Relaxed structures: P63/mmc Nb4AlC3(0001) on F-43m CuI(111)A

7 cells of Nb4AlC3(0001) on 4 of CuI(111)A, with [1-540] along [10-1]; the film is strained by +2.0% and +2.0% in the plane and −1.5% along its normal. The learned potential PET-MAD placed the film on the substrate, for up to three pairs of terminations. DFT then relaxed up to 6 Å on each side of the interface, with the rest of the substrate held and the rest of the film rigid, and the same atoms of each slab alone.

The interface (7 Al, 21 C, 28 Cu, 28 I and 28 Nb atoms), relaxed in r2SCAN+rVV10:
112
Lattice="8.4643 0 0 -4.2321 7.3303 0 0 0 48" pbc="T T F"
I 0.008 2.386 7.078
I 4.242 2.436 7.12
I -2.156 6.129 7.089
I 2.171 6.13 7.092
Cu 4.243 0.012 7.99
Cu 2.15 3.647 7.993
Cu 6.337 3.645 7.996
Cu 0.01 0.001 8.12
Cu 0.01 4.877 8.059
I 4.23 0.011 10.63
I 2.123 3.66 10.628
I 6.338 3.66 10.629
I -0.001 0.001 10.675
Cu 2.116 1.222 11.474
Cu 6.348 1.222 11.474
Cu 0 4.887 11.474
Cu 4.232 4.887 11.474
I 2.116 1.222 14.065
I 6.348 1.222 14.065
I 0 4.887 14.065
I 4.232 4.887 14.065
Cu 0 2.443 14.929
Cu 4.232 2.443 14.929
Cu -2.116 6.109 14.929
Cu 2.116 6.109 14.929
I 0 2.443 17.521
I 4.232 2.443 17.521
I -2.116 6.109 17.521
I 2.116 6.109 17.521
Cu 0 0 18.385
Cu 4.232 0 18.385
Cu -2.116 3.665 18.385
Cu 2.116 3.665 18.385
I 0 0 20.976
I 4.232 0 20.976
I -2.116 3.665 20.976
I 2.116 3.665 20.976
Cu 2.116 1.222 21.84
Cu 6.348 1.222 21.84
Cu 0 4.887 21.84
Cu 4.232 4.887 21.84
I 2.1 1.161 24.43
I 6.419 1.236 24.397
I 4.301 4.864 24.435
I -0.101 4.915 24.462
Cu 2.112 6.062 24.503
Cu 4.232 2.368 25.131
Cu 0.079 2.487 25.297
Cu -2.172 6.139 25.598
I 4.385 2.524 27.671
I -0.068 2.353 27.845
I -2.121 6.146 28.169
I 2.238 5.875 29.024
Cu 6.414 3.46 29.248
Cu 3.85 0.593 29.31
Cu 2.041 2.642 29.287
Nb 2.208 0.978 31.349
Nb 5.218 2.036 31.28
Nb -0.236 3.054 31.276
Nb 2.791 4.141 31.333
Nb -2.599 5.161 31.291
Nb 0.424 6.245 31.315
Nb 3.421 7.236 31.353
C 5.846 0.284 32.429
C 0.376 1.334 32.442
C 3.424 2.367 32.448
C 1.004 4.447 32.425
C 4.056 5.532 32.441
C -1.409 6.541 32.441
C 6.45 3.441 32.465
Nb 4.042 0.621 33.734
Nb 7.059 1.681 33.727
Nb 1.6 2.723 33.732
Nb 4.628 3.791 33.715
Nb -0.785 4.828 33.712
Nb -3.222 6.92 33.745
Nb 2.224 5.871 33.754
C 2.215 0.983 35.063
C 5.236 2.033 35.059
C -0.206 3.077 35.062
C 2.818 4.123 35.065
C -2.621 5.173 35.058
C 0.405 6.217 35.069
C 3.422 7.268 35.067
Nb 5.844 0.288 36.37
Nb 0.403 1.335 36.37
Nb 3.426 2.382 36.37
Nb 6.449 3.429 36.37
Nb 1.008 4.477 36.37
Nb 4.03 5.524 36.37
Nb -1.411 6.571 36.37
C 4.03 0.636 37.658
C 7.053 1.683 37.658
C 1.611 2.731 37.658
C 4.634 3.778 37.658
C -0.807 4.825 37.658
C 2.216 5.872 37.658
C -3.225 6.919 37.658
Nb 2.216 0.986 38.806
Nb 5.239 2.034 38.806
Nb -0.202 3.081 38.806
Nb 2.821 4.128 38.806
Nb -2.621 5.175 38.806
Nb 0.402 6.222 38.806
Nb 3.425 7.269 38.806
Al 5.856 0.287 40.986
Al 0.414 1.335 40.986
Al 3.437 2.382 40.986
Al 6.46 3.429 40.986
Al 1.019 4.476 40.986
Al 4.042 5.523 40.986
Al -1.399 6.57 40.986

The slab of F-43m CuI(111)A alone (28 Cu and 28 I atoms), relaxed in r2SCAN+rVV10:
56
Lattice="8.4643 0 0 -4.2321 7.3303 0 0 0 34.56" pbc="T T F"
I 0.008 2.386 6.822
I -2.156 6.129 6.833
I 2.171 6.13 6.836
I 4.242 2.436 6.864
Cu 4.243 0.012 7.734
Cu 2.15 3.647 7.737
Cu 6.337 3.645 7.74
Cu 0.01 4.877 7.803
Cu 0.01 0.001 7.864
I -0.001 0.001 10.419
I 4.23 0.011 10.374
I 2.123 3.66 10.372
I 6.338 3.66 10.373
Cu 2.116 1.222 11.218
Cu 6.348 1.222 11.218
Cu 0 4.887 11.218
Cu 4.232 4.887 11.218
I 2.116 1.222 13.809
I 6.348 1.222 13.809
I 0 4.887 13.809
I 4.232 4.887 13.809
Cu 0 2.443 14.673
Cu 4.232 2.443 14.673
Cu -2.116 6.109 14.673
Cu 2.116 6.109 14.673
I 0 2.443 17.265
I 4.232 2.443 17.265
I -2.116 6.109 17.265
I 2.116 6.109 17.265
Cu 0 0 18.129
Cu 4.232 0 18.129
Cu -2.116 3.665 18.129
Cu 2.116 3.665 18.129
I 0 0 20.721
I 4.232 0 20.721
I -2.116 3.665 20.721
I 2.116 3.665 20.721
Cu 2.116 1.222 21.584
Cu 6.348 1.222 21.584
Cu 0 4.887 21.584
Cu 4.232 4.887 21.584
I -0.033 4.908 24.148
I 2.15 1.219 24.176
I 6.421 1.185 24.161
I 4.254 4.862 24.176
Cu 4.393 2.357 25.246
Cu 0.126 2.484 25.195
Cu 2.148 5.984 25.193
Cu -2.06 6.081 25.303
Cu 1.454 4.05 26.898
Cu 3.674 0.268 26.979
Cu 5.843 4.013 27.022
I -0.557 2.657 27.648
I 1.643 6.489 27.641
I 3.633 2.788 27.67
I -2.731 6.464 27.738

The strained slab of P63/mmc Nb4AlC3(0001) alone (7 Al, 21 C and 28 Nb atoms), relaxed in r2SCAN+rVV10:
56
Lattice="8.4643 0 0 -4.2321 7.3303 0 0 0 23.04" pbc="T T F"
Nb 2.231 0.996 6.684
Nb 5.254 2.043 6.684
Nb -0.187 3.09 6.684
Nb 2.835 4.138 6.684
Nb -2.606 5.185 6.684
Nb 0.417 6.232 6.684
Nb 3.44 7.279 6.684
C 5.864 0.294 7.785
C 0.423 1.341 7.785
C 3.446 2.388 7.785
C 6.469 3.435 7.785
C 1.027 4.482 7.785
C 4.05 5.53 7.785
C -1.391 6.577 7.785
Nb 4.055 0.644 9.098
Nb 7.078 1.692 9.098
Nb 1.637 2.739 9.098
Nb 4.66 3.786 9.098
Nb -0.781 4.833 9.098
Nb 2.241 5.88 9.098
Nb -3.2 6.928 9.098
C 2.236 0.99 10.426
C 5.259 2.037 10.426
C -0.183 3.084 10.426
C 2.84 4.132 10.426
C -2.601 5.179 10.426
C 0.422 6.226 10.426
C 3.445 7.273 10.426
Nb 5.867 0.29 11.729
Nb 0.426 1.337 11.729
Nb 3.449 2.385 11.729
Nb 6.472 3.432 11.729
Nb 1.03 4.479 11.729
Nb 4.054 5.526 11.729
Nb -1.388 6.573 11.729
C 4.053 0.639 13.017
C 7.076 1.686 13.017
C 1.635 2.733 13.017
C 4.657 3.78 13.017
C -0.784 4.827 13.017
C 2.239 5.875 13.017
C -3.202 6.922 13.017
Nb 2.239 0.989 14.165
Nb 5.262 2.036 14.165
Nb -0.18 3.083 14.165
Nb 2.844 4.13 14.165
Nb -2.598 5.178 14.165
Nb 0.425 6.225 14.165
Nb 3.448 7.272 14.165
Al 5.879 0.29 16.345
Al 0.437 1.337 16.345
Al 3.46 2.384 16.345
Al -1.981 3.431 16.345
Al 1.042 4.479 16.345
Al 4.065 5.526 16.345
Al -1.376 6.573 16.345

The interface (7 Al, 21 C, 28 Cu, 28 I and 28 Nb atoms), relaxed in r2SCAN+rVV10:
112
Lattice="8.4643 0 0 -4.2321 7.3303 0 0 0 48" pbc="T T F"
I 0.008 2.386 7.326
I -2.156 6.129 7.337
I 2.171 6.13 7.339
I 4.242 2.436 7.367
Cu 4.243 0.012 8.238
Cu 2.15 3.647 8.241
Cu 6.337 3.645 8.244
Cu 0.01 4.877 8.306
Cu 0.01 0.001 8.367
I -0.001 0.001 10.923
I 4.23 0.011 10.878
I 2.123 3.66 10.876
I 6.338 3.66 10.877
Cu 2.116 1.222 11.722
Cu 6.348 1.222 11.722
Cu 0 4.887 11.722
Cu 4.232 4.887 11.722
I 2.116 1.222 14.313
I 6.348 1.222 14.313
I 0 4.887 14.313
I 4.232 4.887 14.313
Cu 0 2.443 15.177
Cu 4.232 2.443 15.177
Cu -2.116 6.109 15.177
Cu 2.116 6.109 15.177
I 0 2.443 17.769
I 4.232 2.443 17.769
I -2.116 6.109 17.769
I 2.116 6.109 17.769
Cu 0 0 18.633
Cu 4.232 0 18.633
Cu -2.116 3.665 18.633
Cu 2.116 3.665 18.633
I 0 0 21.224
I 4.232 0 21.224
I -2.116 3.665 21.224
I 2.116 3.665 21.224
Cu 2.116 1.222 22.088
Cu 6.348 1.222 22.088
Cu 0 4.887 22.088
Cu 4.232 4.887 22.088
I 4.183 4.892 24.641
I 2.194 1.184 24.668
I 6.418 1.182 24.722
I 0.055 4.72 24.681
Cu -2.06 6.011 25.274
Cu 4.306 2.452 25.485
Cu 2.063 6.076 25.61
Cu 0.1 2.304 25.736
I -2.187 6.13 27.861
I 4.344 2.665 28.057
I 1.887 6.035 28.19
I 0.298 2.151 28.347
Cu 3.919 0.2 29.13
Cu 2.102 3.648 29.793
Cu 5.812 4.489 29.82
Al 3.145 1.679 31.035
Al -0.267 4.023 30.971
Al 3.668 5.226 30.997
Al -1.629 6.388 30.987
Al 0.019 0.909 31.122
Al 1.052 7.127 31.093
Al 6.062 2.552 31.158
Nb 2.367 3.615 33.094
Nb 5.431 4.649 33.138
Nb 1.768 0.476 33.221
Nb -0.054 5.705 33.222
Nb 2.966 6.753 33.188
Nb 4.791 1.515 33.27
Nb -0.638 2.544 33.279
C 3.576 0.111 34.424
C 6.61 1.153 34.429
C 1.2 2.231 34.386
C 4.168 3.296 34.351
C -1.268 4.309 34.409
C 1.787 5.337 34.361
C -3.671 6.386 34.371
Nb 3.589 4.992 35.635
Nb -0.047 0.8 35.684
Nb 2.968 1.872 35.662
Nb 5.995 2.911 35.677
Nb 0.58 3.95 35.661
Nb -1.863 6.038 35.674
Nb 1.17 7.091 35.682
C 1.772 0.465 36.985
C 4.795 1.512 36.985
C -0.646 2.559 36.985
C 2.377 3.606 36.985
C 5.4 4.653 36.985
C -0.041 5.7 36.985
C 2.982 6.747 36.985
Nb 3.586 0.119 38.263
Nb 6.609 1.166 38.263
Nb 1.168 2.213 38.263
Nb 4.191 3.26 38.263
Nb -1.251 4.307 38.263
Nb 1.772 5.355 38.263
Nb -3.669 6.402 38.263
C -0.042 0.815 39.607
C 2.981 1.862 39.607
C 6.003 2.909 39.607
C 0.562 3.956 39.607
C 3.585 5.003 39.607
C -1.856 6.051 39.607
C 1.167 7.098 39.607
Nb 1.771 0.465 40.693
Nb 4.794 1.512 40.693
Nb -0.647 2.56 40.693
Nb 2.376 3.607 40.693
Nb 5.399 4.654 40.693
Nb -0.042 5.701 40.693
Nb 2.98 6.748 40.693

The strained slab of P63/mmc Nb4AlC3(0001) alone (7 Al, 21 C and 28 Nb atoms), relaxed in r2SCAN+rVV10:
56
Lattice="8.4643 0 0 -4.2321 7.3303 0 0 0 23.04" pbc="T T F"
Al -0.005 0.737 6.667
Al 3.018 1.784 6.667
Al 6.042 2.832 6.667
Al 0.6 3.878 6.667
Al 3.623 4.927 6.667
Al -1.818 5.973 6.667
Al 1.204 7.021 6.667
Nb 1.819 0.39 8.857
Nb 4.842 1.437 8.857
Nb -0.599 2.484 8.857
Nb 2.424 3.532 8.857
Nb 5.447 4.579 8.857
Nb 0.006 5.626 8.857
Nb 3.028 6.673 8.857
C 3.633 0.041 10.038
C 6.656 1.089 10.038
C 1.214 2.136 10.038
C 4.238 3.183 10.038
C -1.204 4.23 10.038
C 1.819 5.277 10.038
C -3.622 6.325 10.038
Nb 0.015 0.729 11.319
Nb 3.039 1.776 11.319
Nb 6.061 2.823 11.319
Nb 0.62 3.871 11.319
Nb 3.643 4.918 11.319
Nb -1.798 5.965 11.319
Nb 1.225 7.012 11.319
C 1.821 0.386 12.637
C 4.844 1.433 12.637
C -0.598 2.48 12.637
C 2.425 3.527 12.637
C 5.448 4.574 12.637
C 0.007 5.622 12.637
C 3.03 6.669 12.637
Nb 3.634 0.04 13.915
Nb 6.657 1.087 13.915
Nb 1.216 2.134 13.915
Nb 4.239 3.181 13.915
Nb -1.202 4.229 13.915
Nb 1.821 5.276 13.915
Nb -3.621 6.323 13.915
C 0.006 0.736 15.259
C 3.029 1.783 15.259
C 6.052 2.83 15.259
C 0.611 3.878 15.259
C 3.634 4.925 15.259
C -1.808 5.972 15.259
C 1.215 7.019 15.259
Nb 1.82 0.387 16.346
Nb 4.843 1.434 16.346
Nb -0.599 2.481 16.346
Nb 2.424 3.528 16.346
Nb 5.447 4.575 16.346
Nb 0.006 5.622 16.346
Nb 3.029 6.67 16.346

The interface (7 Al, 21 C, 28 Cu, 28 I and 28 Nb atoms), relaxed in r2SCAN+rVV10:
112
Lattice="8.4643 0 0 -4.2321 7.3303 0 0 0 50.4" pbc="T T F"
I 4.236 2.362 7.588
I -2.043 6.137 7.6
I 2.057 6.149 7.589
Cu 0.008 7.326 8.631
Cu 2.944 4.139 8.847
Cu 4.237 6.387 8.848
Cu 5.535 4.125 8.852
I 0.004 0.03 11.215
I 4.235 -0.001 11.198
I -2.086 3.651 11.217
I 2.096 3.652 11.213
Cu 4.24 4.886 11.995
Cu 2.148 1.207 12.052
Cu 6.328 1.204 12.052
Cu 0.007 4.917 12.054
I 2.116 1.222 14.636
I 6.348 1.222 14.636
I 0 4.887 14.636
I 4.232 4.887 14.636
Cu 0 2.443 15.5
Cu 4.232 2.443 15.5
Cu -2.116 6.109 15.5
Cu 2.116 6.109 15.5
I 0 2.443 18.092
I 4.232 2.443 18.092
I -2.116 6.109 18.092
I 2.116 6.109 18.092
Cu 0 0 18.956
Cu 4.232 0 18.956
Cu -2.116 3.665 18.956
Cu 2.116 3.665 18.956
I 0 0 21.547
I 4.232 0 21.547
I -2.116 3.665 21.547
I 2.116 3.665 21.547
Cu 2.116 1.222 22.411
Cu 6.348 1.222 22.411
Cu 0 4.887 22.411
Cu 4.232 4.887 22.411
I 2.116 1.222 25.003
I 6.348 1.222 25.003
I 0 4.887 25.003
I 4.232 4.887 25.003
Cu 4.227 2.54 26.027
Cu 2.178 6.175 25.999
Cu 0.021 2.529 26.059
Cu -2.176 6.157 26.083
Cu 2.225 2.939 27.84
Cu 4.209 6.552 27.766
Cu 6.285 3.038 27.914
I 4.315 1.508 28.343
I -0.023 1.722 28.502
I 2.004 5.444 28.468
I -2.083 5.473 28.574
I 2.525 2.826 31.139
Cu 1.38 6.261 31.315
Nb 6.76 0.393 33.28
Nb 1.304 1.444 33.299
Nb 4.342 2.493 33.291
Nb -1.127 3.554 33.282
Nb 1.917 4.599 33.272
Nb 4.968 5.654 33.285
Nb -0.477 6.664 33.252
C 4.949 0.737 34.389
C -0.496 1.827 34.399
C 2.543 2.826 34.437
C 5.558 3.908 34.389
C 0.099 4.935 34.39
C 3.154 5.99 34.388
C -2.304 7.032 34.398
Nb 0.119 0.067 35.702
Nb 3.141 1.083 35.697
Nb 6.172 2.154 35.694
Nb 0.717 3.208 35.697
Nb 3.76 4.254 35.698
Nb -1.701 5.301 35.696
Nb 1.329 6.342 35.691
C 6.766 0.41 37.023
C 1.324 1.456 37.027
C 4.343 2.497 37.025
C -1.099 3.551 37.024
C 1.93 4.594 37.027
C 4.952 5.648 37.024
C -0.489 6.684 37.026
Nb 4.953 0.76 38.333
Nb -0.488 1.807 38.333
Nb 2.535 2.854 38.333
Nb 5.558 3.902 38.333
Nb 0.116 4.949 38.333
Nb 3.139 5.996 38.333
Nb -2.302 7.043 38.333
C 0.116 0.061 39.62
C 3.139 1.108 39.62
C 6.162 2.156 39.62
C 0.72 3.203 39.62
C 3.743 4.25 39.62
C -1.698 5.297 39.62
C 1.325 6.344 39.62
Nb 6.766 0.411 40.768
Nb 1.325 1.459 40.768
Nb 4.348 2.506 40.768
Nb -1.094 3.553 40.768
Nb 1.929 4.6 40.768
Nb 4.952 5.647 40.768
Nb -0.489 6.694 40.768
Al 4.964 0.76 42.948
Al -0.477 1.807 42.948
Al 2.546 2.854 42.948
Al 5.569 3.901 42.948
Al 0.128 4.948 42.948
Al 3.151 5.995 42.948
Al -2.291 7.043 42.948

The slab of F-43m CuI(111)A alone (28 Cu and 28 I atoms), relaxed in r2SCAN+rVV10:
56
Lattice="8.4643 0 0 -4.2321 7.3303 0 0 0 38.4" pbc="T T F"
I 4.236 2.362 6.922
I -2.043 6.137 6.934
I 2.057 6.149 6.923
Cu 0.008 7.326 7.965
Cu 2.944 4.139 8.181
Cu 5.535 4.125 8.186
Cu 4.237 6.387 8.182
I 0.004 0.03 10.548
I 4.235 -0.001 10.531
I 2.096 3.652 10.547
I -2.086 3.651 10.551
Cu 4.24 4.886 11.328
Cu 2.148 1.207 11.386
Cu 6.328 1.204 11.386
Cu 0.007 4.917 11.387
I 2.116 1.222 13.97
I 6.348 1.222 13.97
I 0 4.887 13.97
I 4.232 4.887 13.97
Cu 0 2.443 14.834
Cu 4.232 2.443 14.834
Cu -2.116 6.109 14.834
Cu 2.116 6.109 14.834
I 0 2.443 17.426
I 4.232 2.443 17.426
I -2.116 6.109 17.426
I 2.116 6.109 17.426
Cu 0 0 18.29
Cu 4.232 0 18.29
Cu -2.116 3.665 18.29
Cu 2.116 3.665 18.29
I 0 0 20.881
I 4.232 0 20.881
I -2.116 3.665 20.881
I 2.116 3.665 20.881
Cu 2.116 1.222 21.745
Cu 6.348 1.222 21.745
Cu 0 4.887 21.745
Cu 4.232 4.887 21.745
I 2.116 1.222 24.337
I 6.348 1.222 24.337
I 0 4.887 24.337
I 4.232 4.887 24.337
Cu 2.186 6.177 25.349
Cu 0.006 2.539 25.413
Cu 4.231 2.526 25.405
Cu -2.172 6.16 25.377
Cu 4.223 6.582 27.091
Cu 2.16 3.049 27.192
Cu 6.354 3.077 27.158
I 4.321 1.64 27.833
I -2.054 5.511 27.848
I 2.014 5.526 27.792
I 0 1.747 27.854
Cu 3.017 2.835 29.534
I 1.732 3.552 31.382
